Relaxed structures from a DFT study of C on Al's site in AlN (P63mc)

They can include metastable forms, forms that only their symmetry keeps from distorting, and reference structures, such as a clean host or a free molecule. Many lattices were held, and may come from another functional. Learned potentials proposed many of the starting structures, and made any amorphous part.

A supercell with the defect (79 Al, 1 C and 80 N atoms, net moment 1 μB), relaxed in HSE06:
160
Lattice="-12.4285 0 0 6.2142 -5.3817 9.9579 -1.5536 13.4542 0" pbc="T T T"
Al -12.437 1.79 0
Al -3.115 1.763 0.002
Al -10.963 4.549 0.025
Al -7.79 4.499 0.006
Al -9.313 7.238 0.034
Al -6.241 7.181 0.002
Al -1.536 9.76 0.023
Al -10.813 9.857 0.028
Al -7.741 9.888 0.006
Al -4.652 9.858 0
Al -12.421 12.54 0.003
Al -3.087 12.521 0.001
Al -6.209 12.555 0.003
C -11.915 7.474 0.214
N -12.294 7.254 1.624
N -10.869 -0.9 1.901
N -7.76 -0.887 1.897
N -4.655 -0.894 1.903
N -1.546 -0.907 1.903
N -9.329 1.806 1.895
N -6.216 1.795 1.897
N -3.108 1.785 1.905
N -0.003 1.791 1.9
N -10.883 4.506 1.908
N -7.768 4.491 1.905
N -4.662 4.482 1.895
N -1.551 4.471 1.883
N -9.282 7.196 1.92
N -6.21 7.181 1.909
N -3.114 7.187 1.882
N -1.537 9.849 1.906
N -10.836 9.891 1.912
N -7.749 9.88 1.908
N -4.654 9.871 1.904
Al -1.524 6.295 2.31
Al -10.878 0.899 2.487
Al -7.772 0.907 2.484
Al -4.663 0.9 2.495
Al -1.556 0.892 2.492
Al -9.322 3.597 2.489
Al -6.213 3.589 2.488
Al -3.107 3.587 2.482
Al -0.007 3.587 2.482
Al -10.828 6.295 2.466
Al -7.746 6.277 2.508
Al -4.651 6.275 2.482
Al -9.292 8.986 2.512
Al -6.203 8.973 2.499
Al -3.106 8.965 2.487
Al 0.039 9.003 2.463
Al -10.863 11.68 2.498
Al -7.759 11.673 2.5
Al -4.66 11.663 2.499
Al -1.547 11.655 2.488
N -1.511 6.305 4.277
N -9.324 -1.794 4.39
N -6.209 -1.786 4.401
N -3.116 -1.786 4.405
N -0.002 -1.796 4.388
N -7.781 0.896 4.378
N -4.669 0.903 4.395
N -1.564 0.899 4.397
N 1.544 0.896 4.384
N -9.317 3.596 4.391
N -6.214 3.583 4.391
N -3.107 3.592 4.392
N 0.005 3.589 4.38
N -7.757 6.269 4.41
N -4.651 6.271 4.392
N 1.555 6.294 4.36
N -9.308 8.972 4.404
N -6.209 8.97 4.401
N -3.107 8.975 4.387
N 0.011 8.96 4.356
Al -1.545 4.508 4.931
Al -3.083 7.17 4.936
Al -7.773 -0.894 4.985
Al -4.666 -0.879 5.005
Al -1.556 -0.896 4.985
Al 1.551 -0.895 4.982
Al -9.331 1.793 4.979
Al -6.233 1.787 4.979
Al -3.119 1.797 4.991
Al -0.007 1.796 4.978
Al -7.757 4.471 5.001
Al -4.666 4.476 4.988
Al 1.555 4.489 4.966
Al -9.31 7.175 4.983
Al -6.202 7.174 4.987
Al 0.007 7.177 4.968
Al -7.758 9.874 4.992
Al -4.659 9.872 4.988
Al -1.548 9.863 4.967
Al 1.56 9.866 4.977
N -1.552 4.5 6.846
N -6.212 -3.587 6.889
N -3.113 -3.575 6.891
N 0.001 -3.593 6.869
N 3.104 -3.604 6.873
N -7.781 -0.917 6.866
N -4.677 -0.858 6.926
N -1.565 -0.894 6.886
N 1.542 -0.902 6.879
N -6.259 1.77 6.869
N -3.142 1.794 6.907
N -0.022 1.797 6.876
N 3.079 1.794 6.862
N -7.74 4.452 6.922
N -4.678 4.461 6.906
N 1.558 4.488 6.868
N -9.308 7.158 6.885
N -6.208 7.17 6.889
N -3.101 7.168 6.855
N 0.004 7.172 6.864
Al -6.235 -1.787 7.479
Al -3.125 -1.773 7.483
Al -0.01 -1.796 7.469
Al 3.098 -1.802 7.473
Al -7.812 0.875 7.527
Al -4.73 0.946 7.51
Al -1.573 0.902 7.473
Al 1.537 0.895 7.473
Al -6.206 3.507 7.509
Al -3.094 3.598 7.463
Al -0.002 3.593 7.454
Al 3.103 3.57 7.47
Al -7.753 6.253 7.48
Al -4.655 6.268 7.462
Al -1.549 6.282 7.463
Al 1.558 6.274 7.469
Al -6.216 8.967 7.475
Al -3.111 8.969 7.457
Al -0.002 8.965 7.468
Al 3.109 8.96 7.469
N 4.474 0.789 9.332
N -4.667 -4.495 9.374
N -1.575 -4.473 9.362
N 1.54 -4.499 9.366
N 4.666 -4.516 9.371
N 3.067 -1.854 9.367
N -6.236 -1.797 9.374
N -0.032 -1.796 9.369
N -3.167 -1.73 9.385
N -1.6 0.91 9.374
N 1.481 0.89 9.366
N -3.064 3.616 9.364
N 0.002 3.595 9.361
N 3.103 3.571 9.368
N -7.732 6.199 9.384
N -4.657 6.257 9.367
N -1.551 6.291 9.363
N 1.559 6.271 9.368
N -4.815 1.11 9.496
N -6.104 3.353 9.495
Al 1.54 -0.904 9.946
Al 4.611 -0.9 9.927
Al 3.082 1.754 9.925
Al -3.131 -3.561 9.953
Al -0.009 -3.588 9.954
Al -3.108 7.184 9.955
